Relaxed structures from a DFT study of these cases, among others:
- the reaction Al(C2H5)* + F* + C2H6(g) → Al(C2H5)2* + HF(g) at the added Al atom (originally bonded to 5 F) on α-AlF3(01-12) with one added AlF3 unit
- the reaction Al(C2H5)2* + F* → AlF(C2H5)2(g) at the added Al atom (originally bonded to 5 F) on α-AlF3(01-12) with one added AlF3 unit
- the reaction Al* + 3 F* → AlF3(g) at the added Al atom (originally bonded to 5 F) on α-AlF3(01-12) with one added AlF3 unit
- the reaction Al* + 3 F* + 2 C2H6(g) → AlF(C2H5)2(g) + 2 HF(g) at the added Al atom (originally bonded to 5 F) on α-AlF3(01-12) with one added AlF3 unit
- the etch reaction AlF3(s) + 2 C2H6(g) → AlF(C2H5)2(g) + 2 HF(g) of bulk AlF3 (R-3c)
- gaseous AlF(C2H5)2
- the reaction Al(C2H5)* + F* + Zn(C2H5)2(g) → Al(C2H5)2* + ZnF(C2H5)(g) at the added Al atom (originally bonded to 5 F) on α-AlF3(01-12) with one added AlF3 unit
- the reaction Al* + 3 F* + 2 Zn(C2H5)2(g) → AlF(C2H5)2(g) + 2 ZnF(C2H5)(g) at the added Al atom (originally bonded to 5 F) on α-AlF3(01-12) with one added AlF3 unit

They can include metastable forms and reference structures, such as a clean host or a free molecule. Learned potentials proposed many of the starting structures, and made any amorphous part.

A slab (Al49C4F145H10), relaxed in r2SCAN+rVV10 with the first 56 atoms held:
208
Lattice="13.872 0 0 0.5614 13.8607 0 0 0 32.5" pbc="T T F"
F 6.68 0.451 6
F 13.616 0.451 6.001
F 3.353 3.916 6
F 10.285 3.914 6.001
F 6.958 7.379 6.001
F 13.898 7.383 6
F 3.633 10.847 6
F 10.57 10.849 6.001
F 1.965 0.369 7.363
F 8.901 0.369 7.363
F 3.991 1.794 7.396
F 10.927 1.794 7.397
F 5.574 3.834 7.363
F 12.509 3.834 7.362
F 0.663 5.26 7.395
F 7.6 5.259 7.396
F 2.246 7.3 7.363
F 9.181 7.299 7.362
F 4.272 8.725 7.396
F 11.207 8.725 7.395
F 5.854 10.765 7.363
F 12.791 10.765 7.363
F 0.944 12.19 7.396
F 7.88 12.19 7.396
Al 0.153 0.141 7.579
Al 7.089 0.141 7.579
Al 3.762 3.606 7.579
Al 10.697 3.606 7.58
Al 0.434 7.072 7.579
Al 7.37 7.071 7.579
Al 4.042 10.536 7.579
Al 10.978 10.537 7.579
Al 3.605 0.18 7.966
Al 10.541 0.18 7.967
Al 0.277 3.646 7.966
Al 7.214 3.645 7.967
Al 3.886 7.111 7.966
Al 10.822 7.111 7.965
Al 0.559 10.576 7.966
Al 7.494 10.576 7.966
F 6.93 1.913 8.076
F 13.866 1.913 8.076
F 2.002 3.298 8.083
F 8.938 3.297 8.086
F 3.603 5.378 8.076
F 10.539 5.378 8.075
F 5.611 6.763 8.085
F 12.546 6.763 8.082
F 7.211 8.843 8.075
F 14.147 8.843 8.077
F 2.283 10.227 8.084
F 9.219 10.228 8.083
F 3.883 12.308 8.076
F 10.819 12.308 8.077
F 5.891 13.693 8.084
F 12.827 13.693 8.084
F 11.08 3.339 9.42
F 0.81 6.808 9.424
F 7.75 6.806 9.423
F 4.419 10.264 9.42
F 11.357 10.271 9.424
F 1.092 13.732 9.422
F 8.032 13.728 9.42
F 4.121 3.356 9.459
F 3.281 0.608 9.607
F 10.23 0.603 9.617
F 6.906 4.07 9.614
F 13.855 4.074 9.616
F 3.576 7.52 9.62
F 10.509 7.537 9.614
F 7.18 10.999 9.615
F 14.117 11.002 9.615
F 5.457 0.585 10.869
F 12.396 0.599 10.886
F 0.67 2.014 10.877
F 7.616 2.007 10.87
F 2.138 4.062 10.941
F 9.072 4.065 10.863
F 4.277 5.475 10.938
F 11.213 5.485 10.881
F 5.738 7.527 10.876
F 12.671 7.534 10.879
F 7.883 8.947 10.883
F 0.945 8.951 10.88
F 2.408 10.996 10.881
F 9.345 10.995 10.877
F 4.553 12.403 10.854
F 11.493 12.413 10.885
Al 0.275 0.278 11.136
Al 7.212 0.276 11.133
Al 10.818 3.744 11.136
Al 0.552 7.209 11.142
Al 7.487 7.204 11.141
Al 4.16 10.668 11.136
Al 11.097 10.673 11.14
Al 3.891 3.734 11.221
Al 3.741 0.269 11.321
Al 7.36 3.74 11.348
Al 7.632 10.674 11.349
Al 10.68 0.282 11.352
Al 0.417 3.748 11.353
Al 4.024 7.207 11.36
Al 10.959 7.212 11.352
Al 0.694 10.677 11.35
F 3.498 2.012 11.626
F 10.429 2.043 11.614
F 5.622 3.393 11.608
F 12.532 3.419 11.596
F 7.108 5.505 11.615
F 14.031 5.513 11.614
F 2.266 6.895 11.617
F 9.207 6.89 11.611
F 3.771 8.978 11.609
F 10.709 8.977 11.614
F 5.877 10.355 11.613
F 12.813 10.355 11.614
F 7.384 12.438 11.613
F 14.317 12.441 11.615
F 2.552 13.806 11.608
F 9.489 13.813 11.616
F 6.892 0.738 12.87
F 13.864 0.745 12.88
F 10.515 4.208 12.872
F 7.185 7.678 12.876
F 14.111 7.684 12.877
F 3.856 11.148 12.878
F 10.788 11.138 12.878
F 3.639 4.136 12.969
F 4.68 13.781 13.039
F 11.078 0.01 13.07
F 0.764 3.463 13.067
F 7.793 3.457 13.051
F 11.344 6.945 13.073
F 4.425 6.979 13.073
F 1.083 10.403 13.071
F 8.024 10.412 13.07
F 4.252 2.052 14.3
F 5.779 4.098 14.331
F 9.063 0.644 14.398
F 11.209 2.143 14.416
F 12.655 4.105 14.417
F 0.931 5.62 14.408
F 7.893 5.618 14.391
F 2.393 7.593 14.414
F 9.334 7.579 14.436
F 4.557 9.086 14.425
F 11.478 9.08 14.419
F 12.94 11.033 14.428
F 6.007 11.055 14.406
F 1.215 12.541 14.388
F 8.165 12.547 14.415
Al 0.361 0.412 14.532
Al 7.327 0.423 14.513
F 2.127 0.604 14.535
Al 10.917 3.884 14.523
Al 7.591 7.348 14.525
Al 0.657 7.354 14.524
Al 4.27 10.812 14.524
Al 11.195 10.814 14.527
Al 4.047 3.831 14.716
Al 3.916 0.373 14.808
Al 10.817 0.402 14.91
Al 0.554 3.869 14.898
Al 7.488 3.874 14.886
Al 4.16 7.321 14.912
Al 11.099 7.329 14.919
Al 0.834 10.796 14.908
Al 7.771 10.797 14.909
F 2.309 3.522 15.037
F 5.688 0.081 15.088
F 12.613 0.077 15.104
F 0.229 2.05 15.135
F 7.183 2.059 15.12
F 9.294 3.553 15.09
F 10.789 5.531 15.129
F 3.839 5.562 15.085
F 5.972 7.026 15.107
F 12.9 7.034 15.097
F 0.526 9.004 15.138
F 7.458 9.004 15.122
F 2.642 10.511 15.096
F 9.568 10.494 15.105
F 11.065 12.462 15.126
F 4.156 12.472 15.167
F 4.428 3.405 16.402
F 3.711 0.845 16.493
F 10.515 0.812 16.492
F 0.25 4.277 16.483
F 7.23 4.293 16.475
F 10.82 7.747 16.503
F 3.872 7.765 16.491
F 0.567 11.246 16.487
F 7.461 11.226 16.486
H 6.601 1.571 17.662
Al 4.138 2.181 17.711
H 1.634 2.518 17.892
H 2.624 4.852 18.06
C 5.862 1.697 18.464
C 2.479 2.722 18.561
C 2.462 4.216 18.933
H 5.792 0.717 18.952
H 6.534 3.711 18.983
H 1.506 4.515 19.367
H 2.29 2.118 19.456
C 6.386 2.742 19.465
H 3.242 4.462 19.658
H 7.345 2.449 19.898
H 5.689 2.887 20.294

A slab (Al49C4F145H10), relaxed in r2SCAN+rVV10 with the first 56 atoms held:
208
Lattice="13.872 0 0 0.5614 13.8607 0 0 0 32.5" pbc="T T F"
F 6.68 0.451 6
F 13.616 0.451 6.001
F 3.353 3.916 6
F 10.285 3.914 6.001
F 6.958 7.379 6.001
F 13.898 7.383 6
F 3.633 10.847 6
F 10.57 10.849 6.001
F 1.965 0.369 7.363
F 8.901 0.369 7.363
F 3.991 1.794 7.396
F 10.927 1.794 7.397
F 5.574 3.834 7.363
F 12.509 3.834 7.362
F 0.663 5.26 7.395
F 7.6 5.259 7.396
F 2.246 7.3 7.363
F 9.181 7.299 7.362
F 4.272 8.725 7.396
F 11.207 8.725 7.395
F 5.854 10.765 7.363
F 12.791 10.765 7.363
F 0.944 12.19 7.396
F 7.88 12.19 7.396
Al 0.153 0.141 7.579
Al 7.089 0.141 7.579
Al 3.762 3.606 7.579
Al 10.697 3.606 7.58
Al 0.434 7.072 7.579
Al 7.37 7.071 7.579
Al 4.042 10.536 7.579
Al 10.978 10.537 7.579
Al 3.605 0.18 7.966
Al 10.541 0.18 7.967
Al 0.277 3.646 7.966
Al 7.214 3.645 7.967
Al 3.886 7.111 7.966
Al 10.822 7.111 7.965
Al 0.559 10.576 7.966
Al 7.494 10.576 7.966
F 6.93 1.913 8.076
F 13.866 1.913 8.076
F 2.002 3.298 8.083
F 8.938 3.297 8.086
F 3.603 5.378 8.076
F 10.539 5.378 8.075
F 5.611 6.763 8.085
F 12.546 6.763 8.082
F 7.211 8.843 8.075
F 14.147 8.843 8.077
F 2.283 10.227 8.084
F 9.219 10.228 8.083
F 3.883 12.308 8.076
F 10.819 12.308 8.077
F 5.891 13.693 8.084
F 12.827 13.693 8.084
F 4.142 3.336 9.423
F 11.073 3.343 9.425
F 0.811 6.802 9.418
F 7.746 6.806 9.425
F 4.425 10.262 9.418
F 11.352 10.271 9.424
F 8.036 13.734 9.42
F 1.077 13.756 9.461
F 3.289 0.618 9.606
F 10.246 0.604 9.62
F 6.899 4.07 9.616
F 13.838 4.053 9.618
F 3.573 7.532 9.616
F 10.505 7.534 9.614
F 7.181 11 9.616
F 14.117 10.994 9.615
F 5.466 0.603 10.848
F 12.402 0.602 10.946
F 0.671 2.01 10.942
F 7.606 2.018 10.887
F 2.132 4.057 10.876
F 9.062 4.068 10.877
F 4.273 5.476 10.886
F 11.206 5.485 10.884
F 5.735 7.525 10.879
F 12.669 7.532 10.875
F 0.948 8.939 10.869
F 7.881 8.948 10.886
F 2.414 10.983 10.87
F 9.343 10.996 10.882
F 4.572 12.406 10.859
F 11.492 12.413 10.886
Al 7.213 0.278 11.135
Al 3.88 3.737 11.138
Al 10.815 3.744 11.143
Al 0.549 7.206 11.135
Al 7.487 7.208 11.141
Al 4.162 10.669 11.13
Al 11.099 10.675 11.141
Al 0.283 0.269 11.225
Al 3.753 0.276 11.316
Al 0.697 10.666 11.349
Al 10.684 0.283 11.362
Al 0.413 3.744 11.354
Al 7.353 3.748 11.351
Al 4.02 7.207 11.35
Al 10.957 7.213 11.351
Al 7.632 10.678 11.352
F 3.508 2.034 11.619
F 10.42 2.049 11.615
F 5.6 3.42 11.611
F 12.528 3.429 11.617
F 7.099 5.51 11.617
F 14.032 5.513 11.596
F 2.268 6.884 11.61
F 9.202 6.889 11.613
F 3.778 8.971 11.616
F 10.703 8.975 11.613
F 12.812 10.342 11.609
F 5.878 10.351 11.611
F 7.379 12.442 11.613
F 14.324 12.415 11.623
F 2.586 13.791 11.61
F 9.484 13.819 11.608
F 6.89 0.741 12.879
F 3.58 4.185 12.882
F 10.497 4.213 12.879
F 7.174 7.674 12.878
F 14.113 7.666 12.873
F 3.86 11.146 12.865
F 10.786 11.137 12.877
F 4.222 0.009 13.027
F 0.04 0.667 12.972
F 11.033 0.007 13.08
F 0.81 3.533 13.065
F 7.739 3.478 13.073
F 4.41 6.922 13.069
F 11.344 6.943 13.07
F 1.091 10.352 13.058
F 8.01 10.409 13.076
F 2.201 0.675 14.305
F 1.25 12.484 14.338
F 9.045 0.634 14.437
F 11.19 2.158 14.42
F 5.721 4.107 14.402
F 12.645 4.141 14.428
F 0.936 5.624 14.441
F 7.868 5.614 14.425
F 2.398 7.569 14.409
F 9.325 7.574 14.409
F 4.554 9.065 14.373
F 11.472 9.079 14.413
F 5.999 11.027 14.439
F 12.941 11.026 14.41
F 8.126 12.545 14.417
Al 7.312 0.421 14.526
F 4.287 2.144 14.527
Al 3.981 3.899 14.535
Al 10.909 3.89 14.528
Al 0.649 7.356 14.526
Al 7.586 7.352 14.526
Al 4.26 10.795 14.509
Al 11.2 10.818 14.526
Al 0.441 0.366 14.724
Al 3.892 0.378 14.793
Al 10.833 0.398 14.919
Al 0.537 3.868 14.902
Al 7.485 3.869 14.911
Al 4.157 7.336 14.904
Al 11.089 7.336 14.911
Al 0.84 10.802 14.892
Al 7.771 10.792 14.921
F 0.226 2.112 15.042
F 5.664 0.109 15.126
F 12.591 0.07 15.069
F 7.167 2.065 15.128
F 2.356 3.56 15.082
F 9.278 3.566 15.107
F 3.854 5.537 15.146
F 10.767 5.539 15.132
F 5.958 7.025 15.096
F 12.889 7.034 15.098
F 0.531 8.995 15.131
F 7.458 8.995 15.14
F 2.651 10.471 15.1
F 9.565 10.49 15.095
F 4.133 12.47 15.079
F 11.058 12.453 15.141
F 0.948 0.119 16.417
F 3.526 0.694 16.486
F 10.519 0.821 16.498
F 0.291 4.259 16.503
F 7.164 4.269 16.493
F 3.875 7.78 16.481
F 10.785 7.76 16.49
F 0.553 11.196 16.482
F 7.479 11.222 16.501
H 3.001 3.352 17.475
H 3.156 11.635 17.502
Al 2.204 0.266 17.717
C 3.181 12.335 18.347
H 0.934 2.337 18.454
C 2.989 2.997 18.51
C 1.913 1.916 18.71
H 3.993 2.635 18.744
H 4.213 12.309 18.72
H 2.808 3.876 19.132
H 1.2 11.756 19.055
C 2.221 11.824 19.434
H 1.847 1.671 19.777
H 2.499 10.83 19.79
H 2.208 12.486 20.303

A slab (Al49C4F145H10), relaxed in r2SCAN+rVV10 with the first 56 atoms held:
208
Lattice="13.872 0 0 0.5614 13.8607 0 0 0 32.5" pbc="T T F"
F 6.68 0.451 6
F 13.616 0.451 6.001
F 3.353 3.916 6
F 10.285 3.914 6.001
F 6.958 7.379 6.001
F 13.898 7.383 6
F 3.633 10.847 6
F 10.57 10.849 6.001
F 1.965 0.369 7.363
F 8.901 0.369 7.363
F 3.991 1.794 7.396
F 10.927 1.794 7.397
F 5.574 3.834 7.363
F 12.509 3.834 7.362
F 0.663 5.26 7.395
F 7.6 5.259 7.396
F 2.246 7.3 7.363
F 9.181 7.299 7.362
F 4.272 8.725 7.396
F 11.207 8.725 7.395
F 5.854 10.765 7.363
F 12.791 10.765 7.363
F 0.944 12.19 7.396
F 7.88 12.19 7.396
Al 0.153 0.141 7.579
Al 7.089 0.141 7.579
Al 3.762 3.606 7.579
Al 10.697 3.606 7.58
Al 0.434 7.072 7.579
Al 7.37 7.071 7.579
Al 4.042 10.536 7.579
Al 10.978 10.537 7.579
Al 3.605 0.18 7.966
Al 10.541 0.18 7.967
Al 0.277 3.646 7.966
Al 7.214 3.645 7.967
Al 3.886 7.111 7.966
Al 10.822 7.111 7.965
Al 0.559 10.576 7.966
Al 7.494 10.576 7.966
F 6.93 1.913 8.076
F 13.866 1.913 8.076
F 2.002 3.298 8.083
F 8.938 3.297 8.086
F 3.603 5.378 8.076
F 10.539 5.378 8.075
F 5.611 6.763 8.085
F 12.546 6.763 8.082
F 7.211 8.843 8.075
F 14.147 8.843 8.077
F 2.283 10.227 8.084
F 9.219 10.228 8.083
F 3.883 12.308 8.076
F 10.819 12.308 8.077
F 5.891 13.693 8.084
F 12.827 13.693 8.084
F 4.142 3.34 9.422
F 11.074 3.342 9.425
F 0.811 6.798 9.417
F 7.746 6.804 9.425
F 4.416 10.273 9.434
F 11.353 10.269 9.419
F 8.039 13.733 9.418
F 1.077 13.757 9.462
F 3.285 0.611 9.606
F 10.247 0.605 9.621
F 6.896 4.071 9.615
F 13.837 4.055 9.617
F 3.575 7.525 9.618
F 10.504 7.532 9.614
F 7.18 11.001 9.613
F 14.122 11.004 9.611
F 5.467 0.604 10.838
F 12.402 0.605 10.948
F 0.671 2.012 10.934
F 7.605 2.018 10.883
F 2.131 4.064 10.876
F 9.06 4.067 10.873
F 4.275 5.475 10.898
F 11.205 5.483 10.886
F 5.735 7.522 10.886
F 12.668 7.529 10.874
F 0.946 8.94 10.855
F 7.887 8.945 10.882
F 2.418 10.99 10.897
F 9.342 10.995 10.872
F 4.572 12.407 10.894
F 11.492 12.414 10.884
Al 7.213 0.277 11.131
Al 3.878 3.739 11.138
Al 10.813 3.742 11.142
Al 0.55 7.207 11.132
Al 7.488 7.208 11.141
Al 11.096 10.674 11.134
Al 0.283 0.272 11.227
Al 4.165 10.666 11.166
Al 3.753 0.281 11.313
Al 7.351 3.748 11.348
Al 0.696 10.669 11.34
Al 7.632 10.676 11.347
Al 10.685 0.282 11.363
Al 0.412 3.744 11.354
Al 4.02 7.206 11.356
Al 10.957 7.212 11.351
F 3.502 2.04 11.607
F 10.419 2.047 11.617
F 5.598 3.419 11.612
F 12.527 3.429 11.616
F 7.101 5.509 11.618
F 14.031 5.511 11.6
F 2.266 6.882 11.612
F 9.202 6.887 11.615
F 3.774 8.962 11.619
F 10.703 8.974 11.611
F 5.888 10.338 11.607
F 12.809 10.342 11.594
F 7.38 12.442 11.611
F 14.319 12.42 11.623
F 2.585 13.798 11.618
F 9.484 13.819 11.609
F 6.894 0.743 12.875
F 3.57 4.172 12.89
F 10.486 4.207 12.877
F 7.179 7.677 12.88
F 14.117 7.674 12.867
F 3.903 11.096 12.911
F 10.774 11.136 12.865
F 4.235 0.065 13.02
F 0.039 0.689 12.975
F 1.074 10.342 13.039
F 11.036 0.009 13.084
F 0.817 3.512 13.065
F 7.738 3.475 13.07
F 4.401 6.922 13.08
F 11.343 6.941 13.072
F 8.008 10.409 13.073
F 2.202 0.728 14.309
F 1.243 12.495 14.301
F 9.05 0.637 14.445
F 11.186 2.153 14.442
F 5.714 4.113 14.386
F 12.641 4.129 14.383
F 0.939 5.625 14.398
F 7.872 5.614 14.419
F 2.396 7.575 14.448
F 9.33 7.573 14.423
F 4.56 9.058 14.398
F 11.486 9.074 14.417
F 12.932 11.038 14.35
F 8.136 12.547 14.41
Al 7.316 0.421 14.52
Al 3.973 3.914 14.546
Al 10.906 3.886 14.524
Al 0.647 7.357 14.519
Al 7.59 7.353 14.527
Al 11.2 10.812 14.509
F 6.013 11.049 14.476
F 4.285 2.161 14.601
Al 4.266 10.791 14.609
Al 0.451 0.37 14.722
Al 3.893 0.394 14.78
Al 0.816 10.809 14.85
Al 10.839 0.389 14.926
Al 0.529 3.876 14.887
Al 7.479 3.871 14.902
Al 4.164 7.343 14.917
Al 11.098 7.33 14.914
Al 7.781 10.793 14.914
F 4.07 12.513 14.981
F 5.666 0.102 15.118
F 12.602 0.075 15.079
F 0.235 2.113 15.085
F 7.163 2.065 15.123
F 2.349 3.585 15.114
F 9.272 3.568 15.108
F 10.775 5.531 15.134
F 5.966 7.021 15.102
F 12.893 7.017 15.095
F 0.5 8.999 15.117
F 7.457 8.997 15.143
F 2.596 10.465 15.054
F 9.572 10.474 15.072
F 11.062 12.443 15.137
F 3.859 5.545 15.162
F 1.001 0.038 16.402
F 0.492 11.215 16.436
F 3.55 0.586 16.508
F 10.525 0.79 16.511
F 0.228 4.328 16.464
F 7.142 4.274 16.482
F 10.804 7.746 16.497
F 3.901 7.771 16.506
F 7.569 11.226 16.51
H 4.279 10.358 16.579
H 5.379 11.726 17.029
C 4.579 11.076 17.378
Al 2.869 13.667 17.632
H 1.485 2.85 17.842
H 2.462 11.172 17.84
C 3.354 11.792 17.971
H 5.041 10.376 18.077
H 3.206 2.756 18.219
C 2.202 2.568 18.614
C 2.035 1.103 19.049
H 3.502 11.808 19.06
H 2.056 3.264 19.444
H 1.037 0.962 19.481
H 2.727 0.878 19.87
